Relaxed structures from a DFT study of a vacancy of N next to interstitial H in Si2N2O (Cmc21)

They can include metastable forms, forms that only their symmetry keeps from distorting, and reference structures, such as a clean host or a free molecule. Many lattices were held, and may come from another functional. Learned potentials proposed many of the starting structures, and made any amorphous part.

A supercell with the defect (1 H, 31 N, 16 O and 32 Si atoms, charge -2), relaxed in r2SCAN:
80
Lattice="8.8847 5.501 0 4.4423 -8.2515 4.8559 4.4423 2.7505 -9.7118" pbc="T T T"
Si 7.327 -0.768 -7.298
Si 11.751 1.884 -7.279
Si 6.079 2.056 -7.348
Si 10.475 4.666 -7.252
O 4.496 1.671 -7.13
O 8.94 4.394 -6.824
N 6.97 0.757 -6.558
N 6.44 3.539 -6.562
N 10.872 0.623 -6.52
N 11.403 3.397 -6.536
N 15.274 3.486 -6.516
N 10.906 6.173 -6.527
Si 7.361 0.861 -4.879
Si 11.737 3.518 -4.857
Si 6.056 3.624 -4.897
Si 10.473 6.303 -4.867
Si 5.999 -1.892 -4.846
Si 10.52 0.66 -4.829
Si 16.12 0.802 -4.848
Si 11.731 -2.524 -4.677
O 8.789 -4.427 -4.605
O 13.232 -1.592 -4.568
O 8.943 1.103 -4.629
O 13.303 3.917 -4.606
N 6.329 -3.423 -4.106
N 10.776 -0.852 -4.075
N 15.746 -0.704 -4.104
N 6.933 -0.648 -4.1
N 11.415 1.991 -4.103
N 6.474 2.123 -4.121
N 10.776 4.753 -4.143
Si 11.859 -3.401 -2.471
Si 16.225 -0.822 -2.457
Si 5.996 1.919 -2.47
Si 10.386 4.657 -2.465
Si 5.997 -3.576 -2.425
Si 7.305 -0.81 -2.419
Si 10.444 -0.837 -2.418
O 4.454 1.452 -2.42
Si 11.741 1.921 -2.417
O 8.821 4.274 -2.18
O 8.858 -1.137 -2.106
O 13.315 1.603 -2.127
N 1.823 0.68 -1.811
N 6.948 -4.813 -1.699
N 6.373 -2.063 -1.681
N 6.927 0.698 -1.667
N 10.789 0.71 -1.664
N 6.296 3.42 -1.663
N 11.363 3.453 -1.696
N 11.354 -1.998 -1.56
H 3.67 1.695 -0.193
Si 7.33 -4.695 -0.018
Si 6.016 -1.952 0.003
Si 2.851 -1.825 -0.025
Si 7.282 0.826 0.012
Si 10.442 0.875 0.009
Si 5.879 3.56 0.024
Si 11.76 -1.879 0.06
O 8.907 -4.365 0.202
O 4.446 -1.615 0.222
O 13.349 -1.592 0.262
O 8.859 1.152 0.268
N 6.964 -6.208 0.698
N 6.402 -3.458 0.748
N 2.027 -0.498 0.698
N 11.352 -3.388 0.794
N 6.937 -0.704 0.755
N 10.871 -0.602 0.802
N 6.351 2.051 0.775
N 11.332 2.159 0.751
Si 7.316 -6.361 2.394
Si 10.463 -0.783 2.449
Si 6.08 -3.66 2.456
Si 11.693 -3.595 2.457
O 4.453 -3.891 2.633
O 8.896 -1.134 2.662
N 7.007 -4.881 3.157
N 11.341 -2.066 3.189
Si 5.957 -7.181 4.739

A supercell with the defect (1 H, 31 N, 16 O and 32 Si atoms, charge -2), relaxed in HSE06:
80
Lattice="8.8847 5.501 0 4.4423 -8.2515 4.8559 4.4423 2.7505 -9.7118" pbc="T T T"
Si 7.322 -0.766 -7.297
Si 11.748 1.887 -7.278
Si 6.08 2.059 -7.347
Si 10.48 4.67 -7.248
O 4.496 1.689 -7.139
O 8.944 4.413 -6.832
N 6.958 0.755 -6.554
N 6.452 3.537 -6.558
N 10.88 0.622 -6.516
N 11.395 3.395 -6.531
N 15.284 3.482 -6.511
N 10.92 6.171 -6.518
Si 7.357 0.859 -4.878
Si 11.736 3.514 -4.855
Si 6.058 3.622 -4.897
Si 10.477 6.303 -4.862
Si 6.002 -1.895 -4.844
Si 10.52 0.657 -4.827
Si 16.117 0.798 -4.846
Si 11.724 -2.515 -4.683
O 8.789 -4.453 -4.62
O 13.233 -1.608 -4.576
O 8.94 1.083 -4.638
O 13.304 3.893 -4.612
N 6.345 -3.42 -4.101
N 10.788 -0.853 -4.073
N 15.734 -0.702 -4.095
N 6.92 -0.645 -4.096
N 11.402 1.993 -4.099
N 6.484 2.127 -4.116
N 10.789 4.756 -4.137
Si 11.859 -3.399 -2.472
Si 16.224 -0.819 -2.453
Si 6.001 1.923 -2.468
Si 10.389 4.659 -2.464
Si 6.001 -3.574 -2.423
Si 7.303 -0.807 -2.419
Si 10.448 -0.837 -2.418
O 4.457 1.475 -2.424
Si 11.739 1.923 -2.416
O 8.821 4.292 -2.194
O 8.859 -1.121 -2.122
O 13.316 1.621 -2.142
N 1.834 0.675 -1.805
N 6.937 -4.816 -1.691
N 6.385 -2.066 -1.677
N 6.918 0.695 -1.663
N 10.802 0.704 -1.661
N 6.31 3.417 -1.657
N 11.35 3.447 -1.691
N 11.345 -2.003 -1.557
H 3.647 1.695 -0.215
Si 7.328 -4.697 -0.013
Si 6.017 -1.953 0.004
Si 2.848 -1.827 -0.023
Si 7.281 0.824 0.013
Si 10.446 0.872 0.009
Si 5.882 3.558 0.026
Si 11.76 -1.882 0.061
O 8.908 -4.382 0.192
O 4.445 -1.633 0.21
O 13.35 -1.61 0.255
O 8.86 1.133 0.257
N 6.953 -6.203 0.71
N 2.039 -0.495 0.703
N 6.413 -3.453 0.753
N 11.341 -3.384 0.798
N 6.925 -0.7 0.76
N 10.884 -0.6 0.806
N 6.361 2.053 0.78
N 11.32 2.162 0.755
Si 7.316 -6.358 2.405
Si 10.464 -0.782 2.45
Si 6.078 -3.655 2.456
Si 11.691 -3.592 2.458
O 4.451 -3.872 2.621
O 8.895 -1.118 2.648
N 6.99 -4.881 3.166
N 11.327 -2.07 3.194
Si 5.958 -7.184 4.741

A supercell with the defect (1 H, 31 N, 16 O and 32 Si atoms, charge -2), relaxed in PBEsol:
80
Lattice="8.8847 5.501 0 4.4423 -8.2515 4.8559 4.4423 2.7505 -9.7118" pbc="T T T"
Si 6.079 2.055 -7.352
Si 7.329 -0.771 -7.301
Si 11.759 1.879 -7.282
Si 10.467 4.66 -7.252
O 4.501 1.637 -7.125
O 8.935 4.365 -6.805
N 6.987 0.762 -6.566
N 6.428 3.544 -6.569
N 10.855 0.627 -6.53
N 11.42 3.4 -6.545
N 15.258 3.491 -6.523
N 10.895 6.173 -6.53
Si 7.368 0.865 -4.882
Si 11.74 3.521 -4.858
Si 6.056 3.631 -4.899
Si 10.471 6.307 -4.864
Si 5.992 -1.887 -4.846
Si 10.52 0.661 -4.832
Si 16.126 0.806 -4.845
Si 11.721 -2.496 -4.695
O 8.792 -4.402 -4.559
O 8.949 1.125 -4.605
O 13.3 3.95 -4.585
O 13.219 -1.567 -4.549
N 10.768 -0.867 -4.092
N 15.752 -0.711 -4.112
N 6.946 -0.65 -4.108
N 11.434 1.985 -4.111
N 6.464 2.123 -4.127
N 15.195 2.075 -4.114
N 10.757 4.747 -4.148
Si 11.861 -3.413 -2.492
Si 16.23 -0.83 -2.461
Si 5.993 1.912 -2.473
Si 10.378 4.653 -2.463
Si 5.995 -3.583 -2.426
Si 7.313 -0.814 -2.423
Si 10.444 -0.845 -2.424
O 4.456 1.406 -2.407
Si 11.747 1.918 -2.418
O 8.82 4.233 -2.157
O 8.862 -1.17 -2.093
O 13.316 1.572 -2.103
N 1.796 0.687 -1.814
N 6.965 -4.813 -1.704
N 6.362 -2.061 -1.691
N 6.947 0.702 -1.675
N 10.774 0.711 -1.676
N 6.274 3.422 -1.669
N 11.38 3.458 -1.704
N 11.372 -2.001 -1.572
H 3.657 1.695 -0.222
Si 7.337 -4.694 -0.017
Si 6.018 -1.947 -0.001
Si 2.859 -1.812 -0.027
Si 7.287 0.832 0.01
Si 10.439 0.883 0.004
Si 5.866 3.561 0.022
Si 11.766 -1.875 0.057
O 8.91 -4.333 0.224
O 4.453 -1.581 0.241
O 13.352 -1.558 0.282
O 8.859 1.189 0.288
N 6.982 -6.212 0.701
N 6.389 -3.461 0.739
N 6.961 -0.708 0.746
N 2.031 -0.481 0.692
N 11.343 2.165 0.742
N 11.369 -3.388 0.791
N 10.859 -0.601 0.794
N 6.329 2.044 0.767
Si 7.322 -6.369 2.406
Si 6.075 -3.662 2.449
Si 10.464 -0.787 2.448
Si 11.697 -3.603 2.46
O 4.451 -3.923 2.646
O 8.901 -1.172 2.684
N 7.025 -4.87 3.156
N 11.367 -2.062 3.183
Si 5.961 -7.158 4.747

A supercell with the defect (1 H, 31 N, 16 O and 32 Si atoms, charge -2), relaxed in RPBE:
80
Lattice="8.8847 5.501 0 4.4423 -8.2515 4.8559 4.4423 2.7505 -9.7118" pbc="T T T"
Si 6.072 2.046 -7.352
Si 7.336 -0.781 -7.301
Si 11.764 1.868 -7.282
Si 10.459 4.647 -7.259
O 4.501 1.585 -7.104
O 8.928 4.307 -6.818
N 7.014 0.765 -6.574
N 11.442 3.402 -6.553
N 6.399 3.55 -6.579
N 10.83 0.628 -6.537
N 15.232 3.494 -6.53
N 10.865 6.173 -6.542
Si 7.374 0.873 -4.882
Si 11.745 3.53 -4.859
Si 6.048 3.641 -4.901
Si 10.465 6.314 -4.867
Si 5.983 -1.878 -4.847
Si 10.515 0.668 -4.832
Si 16.131 0.818 -4.844
Si 11.739 -2.506 -4.695
O 8.951 1.177 -4.586
O 13.296 4.003 -4.571
O 8.786 -4.324 -4.535
O 13.223 -1.522 -4.527
N 10.729 4.742 -4.157
N 10.74 -0.87 -4.1
N 6.971 -0.656 -4.116
N 15.784 -0.716 -4.125
N 11.461 1.981 -4.119
N 6.438 2.119 -4.138
N 15.159 2.069 -4.122
Si 11.86 -3.418 -2.495
Si 16.234 -0.841 -2.463
Si 5.986 1.901 -2.475
Si 10.373 4.644 -2.464
Si 5.985 -3.593 -2.426
Si 10.438 -0.853 -2.426
Si 7.32 -0.826 -2.424
O 4.458 1.35 -2.394
Si 11.752 1.908 -2.419
O 8.862 -1.224 -2.075
O 13.314 1.52 -2.08
O 8.822 4.189 -2.137
N 1.776 0.691 -1.822
N 6.987 -4.81 -1.715
N 6.335 -2.058 -1.699
N 6.974 0.705 -1.685
N 10.746 0.717 -1.685
N 6.25 3.424 -1.68
N 11.405 3.463 -1.712
N 11.399 -1.992 -1.579
H 3.7 1.724 -0.207
Si 7.341 -4.685 -0.02
Si 6.012 -1.94 -0.002
Si 2.865 -1.804 -0.028
Si 7.297 0.839 0.007
Si 10.434 0.892 0.003
Si 5.863 3.57 0.021
Si 11.773 -1.864 0.057
O 8.906 -4.277 0.24
O 4.455 -1.525 0.261
O 13.354 -1.506 0.298
O 8.86 1.24 0.305
N 7.012 -6.22 0.687
N 6.36 -3.468 0.73
N 6.988 -0.714 0.737
N 2.001 -0.486 0.684
N 11.37 2.16 0.734
N 11.397 -3.392 0.783
N 10.834 -0.605 0.787
N 6.313 2.039 0.757
Si 7.33 -6.379 2.401
Si 6.07 -3.674 2.449
Si 10.457 -0.796 2.448
Si 11.704 -3.611 2.46
O 4.449 -3.978 2.667
O 8.901 -1.225 2.701
N 7.056 -4.868 3.142
N 11.393 -2.058 3.177
Si 5.952 -7.148 4.743
